Relaxed surfaces of Ba2CoMoO6 (Fm-3m)

Miller indices refer to the conventional cell with roughly a = 8.1 Å. A slab's termination, or an adsorbate's site, needn't be the most stable one. Unless it was free, the lattice is the bulk crystal's, which may come from another functional.

A (111) slab with OH added as an adsorbate (8 Ba, 4 Co, 1 H, 4 Mo and 25 O atoms, net moment 1 μB), relaxed in r2SCAN+U with the first 11 atoms held:
42
Lattice="5.7347 0 0 0.0159 9.9236 0 0 0 25.1537" pbc="T T F"
Co 0.021 6.618 7.258
O 5.746 8.403 7.729
Ba 0.009 3.244 7.83
O 1.541 5.749 7.761
O 4.233 5.745 7.764
O 1.353 0.805 7.931
O 2.884 3.439 7.913
Ba 2.878 8.367 7.939
O 4.368 0.816 7.953
Mo 5.733 0.072 8.871
Mo 2.884 4.91 8.956
O 2.88 6.555 10.036
O 4.398 9.082 10.043
O 0.007 1.611 10.106
Ba 2.862 1.625 10.112
O 1.499 4.203 10.065
O 4.274 4.208 10.07
O 1.382 9.095 10.05
Ba 0.017 6.679 10.335
Co 0.016 3.311 11.333
Co 2.889 8.294 11.317
Ba 0.029 9.897 12.335
O 2.903 0.123 12.452
Ba 2.882 4.989 12.549
O 1.478 2.436 12.615
O 4.251 2.498 12.647
O 0.037 5.061 12.563
O 1.379 7.475 12.602
O 4.389 7.456 12.593
Mo 2.889 1.669 13.666
Mo 0.022 6.568 13.758
O 1.56 0.569 14.688
O 4.227 0.725 14.736
O 4.414 5.833 14.729
O 1.37 5.888 14.75
O 2.779 3.03 14.849
Ba 2.904 8.169 14.757
O 5.704 8.275 14.93
Ba 5.718 3.379 14.954
Co 0.038 0.073 15.53
O 0.153 1.318 16.856
H 1.09 1.388 17.086

A (111) slab with OH added as an adsorbate (8 Ba, 4 Co, 1 H, 4 Mo and 25 O atoms, net moment 1 μB), relaxed in r2SCAN+U with the first 11 atoms held:
42
Lattice="5.7347 0 0 0.0159 9.9236 0 0 0 25.1537" pbc="T T F"
Co 0.021 6.618 7.258
O 5.746 8.403 7.729
Ba 0.009 3.244 7.83
O 1.541 5.749 7.761
O 4.233 5.745 7.764
O 1.353 0.805 7.931
O 2.884 3.439 7.913
Ba 2.878 8.367 7.939
O 4.368 0.816 7.953
Mo 5.733 0.072 8.871
Mo 2.884 4.91 8.956
O 2.883 6.556 10.049
O 0.011 1.609 10.099
Ba 2.866 1.625 10.094
O 1.494 4.211 10.058
O 4.277 4.213 10.059
O 1.382 9.094 10.055
O 4.393 9.086 10.052
Ba 0.019 6.683 10.36
Co 0.01 3.314 11.321
Co 2.888 8.283 11.333
Ba 0.022 9.89 12.322
O 2.891 0.103 12.493
O 1.494 2.463 12.554
O 4.241 2.495 12.566
O 0.032 5.043 12.566
Ba 2.89 4.996 12.555
O 1.378 7.473 12.65
O 4.401 7.461 12.656
Mo 2.871 1.711 13.604
Mo 0.028 6.495 13.794
O 1.484 0.74 14.672
O 4.31 0.813 14.675
O 2.837 3.071 14.794
O 1.394 5.838 14.758
O 4.414 5.79 14.755
Ba 2.897 8.185 14.762
Ba 5.711 3.262 15.081
O 5.74 8.176 15.062
Co 0.03 9.92 15.522
O 5.687 0.991 17.124
H 0.795 1.002 17.588

A (111) slab with OH added as an adsorbate (8 Ba, 4 Co, 1 H, 4 Mo and 25 O atoms, net moment 1 μB), relaxed in r2SCAN+U with the first 11 atoms held:
42
Lattice="5.7347 0 0 0.0159 9.9236 0 0 0 25.1537" pbc="T T F"
Co 0.021 6.618 7.258
O 5.746 8.403 7.729
Ba 0.009 3.244 7.83
O 1.541 5.749 7.761
O 4.233 5.745 7.764
O 1.353 0.805 7.931
O 2.884 3.439 7.913
Ba 2.878 8.367 7.939
O 4.368 0.816 7.953
Mo 5.733 0.072 8.871
Mo 2.884 4.91 8.956
O 2.882 6.555 10.045
O 0.009 1.604 10.099
Ba 2.876 1.626 10.105
O 1.494 4.213 10.064
O 4.275 4.208 10.06
O 1.379 9.089 10.053
O 4.391 9.084 10.052
Ba 0.012 6.687 10.348
Co 0.008 3.305 11.32
Co 2.881 8.29 11.32
Ba 0.018 9.9 12.339
O 2.869 0.104 12.486
O 1.49 2.477 12.575
O 4.233 2.492 12.56
O 0.017 5.043 12.584
Ba 2.864 4.989 12.553
O 1.364 7.463 12.631
O 4.391 7.466 12.631
Mo 2.874 1.698 13.625
Mo 5.74 6.511 13.775
O 1.492 0.736 14.685
O 4.272 0.764 14.665
Ba 2.881 8.207 14.733
O 2.863 3.062 14.81
O 4.389 5.845 14.759
O 1.36 5.872 14.773
Ba 5.723 3.298 15.028
O 5.727 8.254 15.004
Co 0.009 0.033 15.567
O 5.666 1.18 17.04
H 0.618 1.071 17.704

A (111) slab with OH added as an adsorbate (8 Ba, 4 Co, 1 H, 4 Mo and 25 O atoms, net moment 3 μB), relaxed in r2SCAN+U with the first 11 atoms held:
42
Lattice="5.7347 0 0 0.0159 9.9236 0 0 0 25.1537" pbc="T T F"
Co 0.021 6.618 7.258
O 5.746 8.403 7.729
Ba 0.009 3.244 7.83
O 1.541 5.749 7.761
O 4.233 5.745 7.764
O 1.353 0.805 7.931
O 2.884 3.439 7.913
Ba 2.878 8.367 7.939
O 4.368 0.816 7.953
Mo 5.733 0.072 8.871
Mo 2.884 4.91 8.956
O 1.494 4.222 10.04
O 4.276 4.23 10.043
O 0.015 1.567 10.081
O 2.884 6.616 10.067
O 1.449 9.059 10.065
O 4.328 9.053 10.064
Ba 2.865 1.606 10.157
Ba 0.018 6.681 10.324
Co 0.019 3.33 11.339
Co 2.891 8.283 11.266
Ba 0.025 9.91 12.338
O 2.897 9.899 12.331
O 4.294 7.489 12.44
O 1.497 2.447 12.504
O 4.228 2.476 12.486
Ba 2.901 5.026 12.504
O 0.029 5.106 12.512
O 1.476 7.495 12.45
Mo 2.882 1.712 13.645
Mo 0.04 6.611 13.748
O 1.554 0.75 14.595
O 4.249 0.801 14.578
Ba 2.914 8.282 14.606
O 2.863 3.144 14.706
O 1.381 5.897 14.677
O 4.425 5.89 14.669
O 0.016 8.262 14.729
Ba 5.728 3.332 14.936
Co 0.038 0.1 15.607
O 5.681 1.412 16.971
H 0.668 1.405 17.604

A (111) slab with OH added as an adsorbate (8 Ba, 4 Co, 1 H, 4 Mo and 25 O atoms, net moment 1 μB), relaxed in r2SCAN+U with the first 11 atoms held:
42
Lattice="5.7347 0 0 0.0159 9.9236 0 0 0 25.1537" pbc="T T F"
Co 0.021 6.618 7.258
O 5.746 8.403 7.729
Ba 0.009 3.244 7.83
O 1.541 5.749 7.761
O 4.233 5.745 7.764
O 1.353 0.805 7.931
O 2.884 3.439 7.913
Ba 2.878 8.367 7.939
O 4.368 0.816 7.953
Mo 5.733 0.072 8.871
Mo 2.884 4.91 8.956
O 4.48 9.056 10.025
O 0.034 1.573 10.099
O 1.497 4.221 10.053
O 4.268 4.224 10.062
O 2.875 6.611 10.06
O 1.51 9.036 10.08
Ba 2.854 1.61 10.156
Ba 5.719 6.636 10.386
Co 2.877 8.275 11.263
Co 5.721 3.284 11.373
O 2.836 9.859 12.349
O 4.103 7.456 12.428
Ba 5.709 9.85 12.372
O 1.454 2.385 12.537
O 4.177 2.398 12.527
Ba 2.872 4.954 12.534
O 5.7 5.001 12.616
O 1.203 7.356 12.636
Mo 2.816 1.647 13.681
Mo 0.042 6.487 13.902
O 1.487 0.663 14.609
O 4.187 0.716 14.618
O 4.249 5.86 14.643
Ba 2.877 8.21 14.657
O 2.812 3.066 14.754
O 1.275 5.723 14.895
O 5.678 8.156 14.859
Ba 5.651 3.225 14.995
Co 5.697 0.014 15.683
O 5.571 1.408 16.986
H 0.407 1.321 17.753

A (111) slab with OH added as an adsorbate (8 Ba, 4 Co, 1 H, 4 Mo and 25 O atoms, net moment 3 μB), relaxed in r2SCAN+U with the first 11 atoms held:
42
Lattice="5.7347 0 0 0.0159 9.9236 0 0 0 25.1537" pbc="T T F"
Co 0.021 6.618 7.258
O 5.746 8.403 7.729
Ba 0.009 3.244 7.83
O 1.541 5.749 7.761
O 4.233 5.745 7.764
O 1.353 0.805 7.931
O 2.884 3.439 7.913
Ba 2.878 8.367 7.939
O 4.368 0.816 7.953
Mo 5.733 0.072 8.871
Mo 2.884 4.91 8.956
O 1.394 9.07 10.044
O 4.384 9.062 10.04
O 0.012 1.595 10.096
Ba 2.865 1.616 10.142
O 1.501 4.227 10.057
O 4.268 4.231 10.059
O 2.883 6.619 10.069
Ba 0.016 6.654 10.355
Co 2.889 8.291 11.33
Co 0.014 3.305 11.368
O 2.898 9.83 12.331
Ba 0.022 9.879 12.358
Ba 2.892 4.991 12.547
O 1.419 7.401 12.536
O 4.351 7.394 12.529
O 1.504 2.382 12.575
O 4.212 2.414 12.558
O 0.025 5.015 12.571
Mo 2.878 1.698 13.74
Mo 0.029 6.57 13.803
O 1.572 0.646 14.622
O 4.218 0.704 14.614
O 1.376 5.831 14.739
O 4.411 5.822 14.732
Ba 2.906 8.181 14.716
O 2.855 3.098 14.821
O 5.746 8.225 14.786
Ba 5.722 3.365 14.972
Co 0.037 0.078 15.609
O 5.705 1.44 16.894
H 0.734 1.427 17.481

A (111) slab with OH added as an adsorbate (8 Ba, 4 Co, 1 H, 4 Mo and 25 O atoms, net moment 1 μB), relaxed in r2SCAN+U with the first 11 atoms held:
42
Lattice="5.7347 0 0 0.0159 9.9236 0 0 0 25.1537" pbc="T T F"
Co 0.021 6.618 7.258
O 5.746 8.403 7.729
Ba 0.009 3.244 7.83
O 1.541 5.749 7.761
O 4.233 5.745 7.764
O 1.353 0.805 7.931
O 2.884 3.439 7.913
Ba 2.878 8.367 7.939
O 4.368 0.816 7.953
Mo 5.733 0.072 8.871
Mo 2.884 4.91 8.956
O 1.391 9.069 10.043
O 4.386 9.061 10.039
O 0.013 1.597 10.097
Ba 2.865 1.613 10.139
O 1.501 4.229 10.054
O 4.265 4.234 10.058
O 2.883 6.623 10.079
Ba 0.017 6.654 10.362
Co 2.889 8.284 11.336
Co 0.016 3.299 11.366
O 2.898 9.822 12.323
Ba 0.024 9.873 12.351
O 4.212 2.413 12.546
Ba 2.893 4.981 12.543
O 1.511 2.381 12.559
O 0.026 5.004 12.57
O 1.412 7.399 12.559
O 4.357 7.391 12.554
Mo 2.878 1.696 13.726
Mo 0.028 6.544 13.816
O 1.563 0.648 14.594
O 4.228 0.702 14.588
O 1.38 5.796 14.739
O 4.408 5.783 14.73
Ba 2.905 8.166 14.715
O 2.856 3.086 14.817
O 5.743 8.168 14.85
Ba 5.724 3.337 14.996
Co 0.033 0.041 15.622
O 5.685 1.371 16.973
H 0.669 1.357 17.61

A (111) slab with O added as an adsorbate (8 Ba, 4 Co, 4 Mo and 25 O atoms, net moment 2 μB), relaxed in r2SCAN+U with the first 11 atoms held:
41
Lattice="5.7347 0 0 0.0159 9.9236 0 0 0 25.1537" pbc="T T F"
Co 0.021 6.618 7.258
O 5.746 8.403 7.729
Ba 0.009 3.244 7.83
O 1.541 5.749 7.761
O 4.233 5.745 7.764
O 1.353 0.805 7.931
O 2.884 3.439 7.913
Ba 2.878 8.367 7.939
O 4.368 0.816 7.953
Mo 5.733 0.072 8.871
Mo 2.884 4.91 8.956
O 2.882 6.55 10.04
O 1.384 9.092 10.046
O 4.39 9.084 10.043
O 0.012 1.612 10.115
Ba 2.866 1.629 10.076
O 1.499 4.201 10.058
O 4.27 4.2 10.06
Ba 0.018 6.669 10.357
Co 0.009 3.349 11.347
Co 2.886 8.279 11.328
Ba 0.017 9.849 12.323
O 2.877 0.122 12.457
Ba 2.886 5.04 12.523
O 0.017 5.055 12.543
O 1.391 7.447 12.616
O 4.381 7.446 12.615
O 1.499 2.504 12.656
O 4.245 2.504 12.661
Mo 2.87 1.678 13.607
Mo 0.018 6.571 13.814
O 1.465 0.515 14.596
O 4.273 0.503 14.597
O 1.367 5.774 14.727
O 4.403 5.778 14.728
Ba 2.884 8.132 14.816
O 0.024 8.188 14.943
O 2.876 2.802 14.991
Ba 0.013 3.366 15.04
Co 0.001 0.103 15.512
O 5.731 1.143 16.765

A (111) slab with O added as an adsorbate (8 Ba, 4 Co, 4 Mo and 25 O atoms), relaxed in r2SCAN+U with the first 11 atoms held:
41
Lattice="5.7347 0 0 0.0159 9.9236 0 0 0 25.1537" pbc="T T F"
Co 0.021 6.618 7.258
O 5.746 8.403 7.729
Ba 0.009 3.244 7.83
O 1.541 5.749 7.761
O 4.233 5.745 7.764
O 1.353 0.805 7.931
O 2.884 3.439 7.913
Ba 2.878 8.367 7.939
O 4.368 0.816 7.953
Mo 5.733 0.072 8.871
Mo 2.884 4.91 8.956
O 2.884 6.553 10.049
O 1.381 9.085 10.044
O 4.392 9.081 10.044
O 0.014 1.608 10.101
Ba 2.865 1.626 10.102
O 1.494 4.209 10.061
O 4.275 4.209 10.065
Ba 0.018 6.687 10.337
Co 0.01 3.303 11.319
Co 2.885 8.291 11.324
Ba 0.02 9.887 12.34
O 2.873 0.108 12.446
O 1.507 2.488 12.593
O 4.247 2.479 12.592
O 0.021 5.04 12.568
Ba 2.892 4.978 12.556
O 1.378 7.459 12.625
O 4.404 7.464 12.632
Mo 2.875 1.673 13.631
Mo 0.023 6.512 13.758
O 4.264 0.646 14.618
O 1.481 0.659 14.617
O 4.411 5.849 14.756
O 1.375 5.86 14.757
Ba 2.89 8.184 14.781
O 2.884 2.996 14.853
Ba 0.018 3.286 15.043
O 0.028 8.277 15.003
Co 0.007 0.051 15.585
O 0.004 1.138 16.808

A (111) slab with O added as an adsorbate (8 Ba, 4 Co, 4 Mo and 25 O atoms, net moment 4 μB), relaxed in r2SCAN+U with the first 11 atoms held:
41
Lattice="5.7347 0 0 0.0159 9.9236 0 0 0 25.1537" pbc="T T F"
Co 0.021 6.618 7.258
O 5.746 8.403 7.729
Ba 0.009 3.244 7.83
O 1.541 5.749 7.761
O 4.233 5.745 7.764
O 1.353 0.805 7.931
O 2.884 3.439 7.913
Ba 2.878 8.367 7.939
O 4.368 0.816 7.953
Mo 5.733 0.072 8.871
Mo 2.884 4.91 8.956
O 1.491 4.225 10.04
O 4.273 4.231 10.048
O 0.017 1.568 10.082
Ba 2.865 1.613 10.147
O 2.884 6.61 10.069
O 1.444 9.053 10.062
O 4.345 9.051 10.057
Ba 0.016 6.681 10.336
Co 0.016 3.322 11.349
Co 2.886 8.29 11.288
Ba 0.021 9.906 12.34
O 2.887 9.92 12.32
O 1.517 2.477 12.491
O 4.229 2.475 12.483
Ba 2.898 5.012 12.527
O 0.02 5.116 12.534
O 1.458 7.492 12.486
O 4.302 7.496 12.479
Mo 2.877 1.707 13.632
Mo 0.031 6.589 13.766
O 1.507 0.76 14.542
O 4.241 0.755 14.543
O 2.883 3.114 14.73
O 1.372 5.897 14.707
O 4.41 5.906 14.698
Ba 2.896 8.274 14.664
O 0.028 8.286 14.783
Ba 0.018 3.27 15.086
Co 0.01 0.088 15.63
O 0.009 1.218 16.877

A (111) slab with O added as an adsorbate (8 Ba, 4 Co, 4 Mo and 25 O atoms), relaxed in r2SCAN+U with the first 11 atoms held:
41
Lattice="5.7347 0 0 0.0159 9.9236 0 0 0 25.1537" pbc="T T F"
Co 0.021 6.618 7.258
O 5.746 8.403 7.729
Ba 0.009 3.244 7.83
O 1.541 5.749 7.761
O 4.233 5.745 7.764
O 1.353 0.805 7.931
O 2.884 3.439 7.913
Ba 2.878 8.367 7.939
O 4.368 0.816 7.953
Mo 5.733 0.072 8.871
Mo 2.884 4.91 8.956
O 2.877 6.569 10.027
O 4.426 9.063 10.046
O 0.044 1.555 10.1
Ba 2.869 1.651 10.148
O 1.489 4.209 10.051
O 4.281 4.22 10.057
O 1.495 9.032 10.091
Ba 0.026 6.649 10.363
Co 2.929 8.318 11.31
Co 0.017 3.322 11.371
Ba 0.008 0.002 12.368
O 2.847 0.095 12.378
O 4.167 7.529 12.433
O 1.508 2.508 12.542
O 4.235 2.489 12.508
Ba 2.928 4.978 12.562
O 0.011 5.116 12.602
O 1.315 7.454 12.629
Mo 2.873 1.699 13.652
Mo 0.109 6.536 13.881
O 4.254 0.741 14.571
O 1.494 0.774 14.595
O 4.336 5.968 14.673
Ba 2.926 8.289 14.738
O 2.918 3.106 14.767
O 1.357 5.799 14.871
O 0.019 8.251 14.862
Ba 0.006 3.194 15.127
Co 0.011 0.067 15.678
O 5.72 1.165 16.95

A (111) slab with O added as an adsorbate (8 Ba, 4 Co, 4 Mo and 25 O atoms, net moment 4 μB), relaxed in r2SCAN+U with the first 11 atoms held:
41
Lattice="5.7347 0 0 0.0159 9.9236 0 0 0 25.1537" pbc="T T F"
Co 0.021 6.618 7.258
O 5.746 8.403 7.729
Ba 0.009 3.244 7.83
O 1.541 5.749 7.761
O 4.233 5.745 7.764
O 1.353 0.805 7.931
O 2.884 3.439 7.913
Ba 2.878 8.367 7.939
O 4.368 0.816 7.953
Mo 5.733 0.072 8.871
Mo 2.884 4.91 8.956
O 1.389 9.072 10.04
O 4.384 9.067 10.038
O 0.015 1.606 10.1
Ba 2.867 1.611 10.121
O 1.501 4.229 10.057
O 4.266 4.229 10.058
O 2.886 6.622 10.069
Ba 0.018 6.643 10.349
Co 2.889 8.269 11.344
Co 0.015 3.312 11.37
Ba 0.023 9.846 12.338
O 2.892 9.837 12.322
O 1.434 7.387 12.525
O 4.347 7.39 12.526
O 1.531 2.376 12.566
O 4.219 2.377 12.561
O 0.02 5.014 12.561
Ba 2.895 4.982 12.563
Mo 2.877 1.65 13.681
Mo 0.028 6.59 13.809
O 1.511 0.593 14.577
O 4.244 0.593 14.58
O 1.375 5.824 14.734
O 4.413 5.827 14.734
O 0.029 8.24 14.739
O 2.882 2.994 14.82
Ba 2.896 8.152 14.78
Ba 0.019 3.395 15.078
Co 0.011 0.203 15.544
O 0.016 1.394 16.698

A (111) slab with O added as an adsorbate (8 Ba, 4 Co, 4 Mo and 25 O atoms, net moment 2 μB), relaxed in r2SCAN+U with the first 11 atoms held:
41
Lattice="5.7347 0 0 0.0159 9.9236 0 0 0 25.1537" pbc="T T F"
Co 0.021 6.618 7.258
O 5.746 8.403 7.729
Ba 0.009 3.244 7.83
O 1.541 5.749 7.761
O 4.233 5.745 7.764
O 1.353 0.805 7.931
O 2.884 3.439 7.913
Ba 2.878 8.367 7.939
O 4.368 0.816 7.953
Mo 5.733 0.072 8.871
Mo 2.884 4.91 8.956
O 1.388 9.067 10.039
O 4.387 9.062 10.035
O 0.015 1.602 10.097
Ba 2.865 1.615 10.126
O 1.5 4.228 10.058
O 4.263 4.23 10.063
O 2.884 6.62 10.078
Ba 0.016 6.652 10.357
Co 2.886 8.283 11.343
Co 0.015 3.304 11.372
O 2.891 9.838 12.301
Ba 0.022 9.867 12.33
O 1.523 2.389 12.565
O 4.224 2.388 12.558
O 0.02 5.018 12.576
Ba 2.893 4.987 12.557
O 1.419 7.398 12.55
O 4.356 7.399 12.55
Mo 2.877 1.679 13.705
Mo 0.023 6.564 13.808
O 1.551 0.605 14.566
O 4.193 0.6 14.574
O 1.371 5.816 14.743
O 4.41 5.818 14.743
O 2.884 3.037 14.828
O 0.024 8.216 14.82
Ba 2.891 8.164 14.781
Ba 0.018 3.368 15.103
Co 0.008 0.103 15.531
O 0.018 1.314 16.693

A (111) slab with O added as an adsorbate (8 Ba, 4 Co, 4 Mo and 25 O atoms), relaxed in r2SCAN+U with the first 11 atoms held:
41
Lattice="5.7347 0 0 0.0159 9.9236 0 0 0 25.1537" pbc="T T F"
Co 0.021 6.618 7.258
O 5.746 8.403 7.729
Ba 0.009 3.244 7.83
O 1.541 5.749 7.761
O 4.233 5.745 7.764
O 1.353 0.805 7.931
O 2.884 3.439 7.913
Ba 2.878 8.367 7.939
O 4.368 0.816 7.953
Mo 5.733 0.072 8.871
Mo 2.884 4.91 8.956
O 1.492 4.201 10.049
O 2.882 6.563 10.044
O 1.366 9.099 10.048
O 4.402 9.091 10.045
Ba 2.869 1.633 10.117
O 0.012 1.676 10.112
O 4.275 4.197 10.051
Ba 0.016 6.654 10.377
Co 2.884 8.272 11.285
Co 5.738 3.333 11.395
Ba 0.019 9.919 12.335
O 2.877 0.017 12.435
O 0.01 4.813 12.428
O 1.504 2.411 12.49
O 4.245 2.404 12.484
Ba 2.879 4.962 12.572
O 1.348 7.387 12.646
O 4.425 7.383 12.644
Mo 2.871 1.631 13.618
Mo 0.014 6.718 13.943
O 1.496 0.681 14.587
O 4.244 0.671 14.596
O 2.889 3.034 14.733
O 1.339 5.741 14.676
O 4.426 5.75 14.688
Ba 2.882 8.271 14.744
O 0.021 8.213 15.04
Ba 0.012 3.348 15.061
Co 5.734 0.217 15.718
O 0.019 1.342 16.961

A (111) slab with O added as an adsorbate (8 Ba, 4 Co, 4 Mo and 25 O atoms, net moment 2 μB), relaxed in r2SCAN+U with the first 11 atoms held:
41
Lattice="5.7347 0 0 0.0159 9.9236 0 0 0 25.1537" pbc="T T F"
Co 0.021 6.618 7.258
O 5.746 8.403 7.729
Ba 0.009 3.244 7.83
O 1.541 5.749 7.761
O 4.233 5.745 7.764
O 1.353 0.805 7.931
O 2.884 3.439 7.913
Ba 2.878 8.367 7.939
O 4.368 0.816 7.953
Mo 5.733 0.072 8.871
Mo 2.884 4.91 8.956
O 4.477 9.051 10.018
O 0.036 1.57 10.096
Ba 2.856 1.612 10.146
O 1.496 4.225 10.053
O 4.266 4.227 10.064
O 2.872 6.61 10.067
O 1.501 9.027 10.075
Ba 5.72 6.638 10.401
Co 2.88 8.277 11.264
Co 5.728 3.274 11.378
O 2.832 9.863 12.324
O 4.092 7.461 12.441
Ba 5.716 9.845 12.352
O 1.493 2.412 12.518
O 4.192 2.393 12.507
Ba 2.887 4.945 12.553
O 5.694 5.003 12.635
O 1.186 7.364 12.686
Mo 2.835 1.636 13.655
Mo 0.047 6.445 13.921
O 1.457 0.678 14.553
O 4.202 0.656 14.553
O 4.238 5.889 14.667
Ba 2.878 8.206 14.709
O 2.859 3.021 14.769
O 1.268 5.685 14.922
O 5.685 8.158 14.921
Ba 5.698 3.139 15.136
Co 5.72 9.907 15.666
O 5.697 1.12 16.907

A (111) slab with O added as an adsorbate (8 Ba, 4 Co, 4 Mo and 25 O atoms), relaxed in r2SCAN+U with the first 11 atoms held:
41
Lattice="5.7347 0 0 0.0159 9.9236 0 0 0 25.1537" pbc="T T F"
Co 0.021 6.618 7.258
O 5.746 8.403 7.729
Ba 0.009 3.244 7.83
O 1.541 5.749 7.761
O 4.233 5.745 7.764
O 1.353 0.805 7.931
O 2.884 3.439 7.913
Ba 2.878 8.367 7.939
O 4.368 0.816 7.953
Mo 5.733 0.072 8.871
Mo 2.884 4.91 8.956
O 1.389 9.061 10.036
O 4.386 9.057 10.034
O 0.015 1.594 10.095
Ba 2.865 1.615 10.129
O 1.498 4.232 10.054
O 4.265 4.235 10.061
O 2.884 6.62 10.088
Ba 0.017 6.659 10.363
Co 2.885 8.286 11.341
Co 0.016 3.292 11.37
O 2.889 9.833 12.297
Ba 0.021 9.869 12.341
O 1.533 2.414 12.536
O 4.218 2.416 12.535
O 0.021 5.02 12.584
Ba 2.895 4.978 12.555
O 1.414 7.403 12.574
O 4.364 7.405 12.577
Mo 2.876 1.692 13.702
Mo 0.024 6.525 13.814
O 4.22 0.65 14.532
O 1.524 0.661 14.532
O 2.882 3.058 14.825
O 1.377 5.809 14.755
O 4.406 5.808 14.753
Ba 2.89 8.167 14.753
O 0.029 8.205 14.883
Ba 0.018 3.293 15.125
Co 0.007 0.04 15.63
O 0.006 1.208 16.842

A (111) slab (8 Ba, 4 Co, 4 Mo and 24 O atoms), relaxed in r2SCAN+U with the first 11 atoms held:
40
Lattice="5.7347 0 0 0.0159 9.9236 0 0 0 25.1537" pbc="T T F"
Co 0.021 6.618 7.258
O 5.746 8.403 7.729
Ba 0.009 3.244 7.83
O 1.541 5.749 7.761
O 4.233 5.745 7.764
O 1.353 0.805 7.931
O 2.884 3.439 7.913
Ba 2.878 8.367 7.939
O 4.368 0.816 7.953
Mo 5.733 0.072 8.871
Mo 2.884 4.91 8.956
O 2.885 6.563 10.021
O 0.009 1.614 10.098
Ba 2.867 1.63 10.128
O 1.495 4.211 10.059
O 4.269 4.203 10.064
O 1.386 9.113 10.072
O 4.39 9.101 10.066
Ba 0.021 6.662 10.348
Co 5.737 3.31 11.331
Co 2.893 8.279 11.332
Ba 0.016 9.896 12.302
Ba 2.889 4.999 12.533
O 2.908 0.067 12.646
O 1.485 2.42 12.572
O 4.267 2.413 12.625
O 5.739 5.016 12.563
O 1.396 7.442 12.581
O 4.403 7.45 12.594
Mo 2.837 1.725 13.708
Mo 0.03 6.556 13.78
O 2.856 3.219 14.719
O 1.391 5.809 14.702
O 4.411 5.85 14.742
Ba 2.885 8.185 14.727
Ba 5.711 3.393 14.841
O 1.495 0.887 14.852
O 0.09 8.16 14.922
O 4.179 0.928 14.981
Co 5.675 0.007 15.371

A (111) slab with O2H added as an adsorbate (8 Ba, 4 Co, 1 H, 4 Mo and 26 O atoms, net moment 1 μB), relaxed in r2SCAN+U with the first 11 atoms held:
43
Lattice="5.7347 0 0 0.0159 9.9236 0 0 0 25.1537" pbc="T T F"
Co 0.021 6.618 7.258
O 5.746 8.403 7.729
Ba 0.009 3.244 7.83
O 1.541 5.749 7.761
O 4.233 5.745 7.764
O 1.353 0.805 7.931
O 2.884 3.439 7.913
Ba 2.878 8.367 7.939
O 4.368 0.816 7.953
Mo 5.733 0.072 8.871
Mo 2.884 4.91 8.956
O 2.885 6.559 10.031
O 0.016 1.61 10.1
Ba 2.864 1.624 10.115
O 1.497 4.21 10.061
O 4.275 4.208 10.063
O 1.38 9.097 10.056
O 4.389 9.098 10.059
Ba 0.016 6.681 10.333
Co 0.014 3.304 11.322
Co 2.883 8.282 11.323
Ba 0.022 9.899 12.347
Ba 2.892 4.985 12.539
O 2.845 0.081 12.553
O 1.507 2.471 12.592
O 4.249 2.454 12.581
O 0.01 5.033 12.555
O 1.379 7.446 12.59
O 4.394 7.458 12.598
Mo 2.886 1.69 13.663
Mo 0.019 6.529 13.746
O 4.252 0.746 14.731
O 1.376 5.849 14.724
O 4.406 5.849 14.731
Ba 2.888 8.189 14.745
O 1.46 0.811 14.772
O 2.902 3.078 14.818
Ba 0.05 3.349 14.935
O 0.031 8.229 14.916
Co 0.019 9.909 15.577
O 5.568 0.474 17.347
O 5.244 1.892 17.364
H 4.284 1.857 17.491

A (111) slab with O2H added as an adsorbate (8 Ba, 4 Co, 1 H, 4 Mo and 26 O atoms, net moment 1 μB), relaxed in r2SCAN+U with the first 11 atoms held:
43
Lattice="5.7347 0 0 0.0159 9.9236 0 0 0 25.1537" pbc="T T F"
Co 0.021 6.618 7.258
O 5.746 8.403 7.729
Ba 0.009 3.244 7.83
O 1.541 5.749 7.761
O 4.233 5.745 7.764
O 1.353 0.805 7.931
O 2.884 3.439 7.913
Ba 2.878 8.367 7.939
O 4.368 0.816 7.953
Mo 5.733 0.072 8.871
Mo 2.884 4.91 8.956
O 2.885 6.557 10.047
O 1.378 9.085 10.049
O 0.016 1.605 10.094
Ba 2.863 1.625 10.099
O 1.497 4.21 10.061
O 4.278 4.213 10.06
O 4.391 9.09 10.058
Ba 0.013 6.687 10.346
Co 0.027 3.304 11.321
Co 2.879 8.286 11.33
Ba 0.033 9.901 12.333
O 2.822 0.101 12.496
O 4.244 2.481 12.533
O 1.494 2.464 12.57
O 0.02 5.039 12.572
Ba 2.885 4.985 12.556
O 1.367 7.46 12.638
O 4.4 7.475 12.643
Mo 2.924 1.707 13.613
Mo 0.011 6.496 13.77
O 4.254 0.758 14.64
O 1.482 0.78 14.746
O 4.393 5.829 14.749
O 2.858 3.094 14.767
O 1.366 5.871 14.781
Ba 2.889 8.197 14.754
O 5.714 8.222 15.04
Ba 0.09 3.291 15.091
Co 0.042 0.011 15.525
O 5.404 1.208 16.951
O 0.845 1.33 17.812
H 0.427 1.297 18.682

A (111) slab with O2H added as an adsorbate (8 Ba, 4 Co, 1 H, 4 Mo and 26 O atoms, net moment 3 μB), relaxed in r2SCAN+U with the first 11 atoms held:
43
Lattice="5.7347 0 0 0.0159 9.9236 0 0 0 25.1537" pbc="T T F"
Co 0.021 6.618 7.258
O 5.746 8.403 7.729
Ba 0.009 3.244 7.83
O 1.541 5.749 7.761
O 4.233 5.745 7.764
O 1.353 0.805 7.931
O 2.884 3.439 7.913
Ba 2.878 8.367 7.939
O 4.368 0.816 7.953
Mo 5.733 0.072 8.871
Mo 2.884 4.91 8.956
O 2.886 6.558 10.032
O 1.378 9.091 10.048
O 4.392 9.09 10.05
O 0.017 1.613 10.099
Ba 2.867 1.624 10.102
O 1.496 4.21 10.066
O 4.274 4.21 10.069
Ba 0.018 6.677 10.34
Co 0.015 3.313 11.322
Co 2.884 8.288 11.312
Ba 0.023 9.894 12.335
O 2.854 0.108 12.478
O 4.269 2.443 12.589
O 1.497 2.472 12.603
Ba 2.893 5.003 12.568
O 0.016 5.053 12.59
O 1.381 7.458 12.595
O 4.397 7.462 12.602
Mo 2.889 1.693 13.636
Mo 0.022 6.563 13.769
O 1.491 0.749 14.726
O 4.195 0.676 14.715
Ba 2.883 8.218 14.741
O 2.91 3.091 14.779
O 1.372 5.889 14.763
O 4.417 5.887 14.768
O 0.036 8.314 14.918
Ba 0.072 3.376 14.994
Co 5.731 0.096 15.52
O 5.52 1.296 16.868
O 1.065 1.684 17.461
H 0.829 1.644 18.398
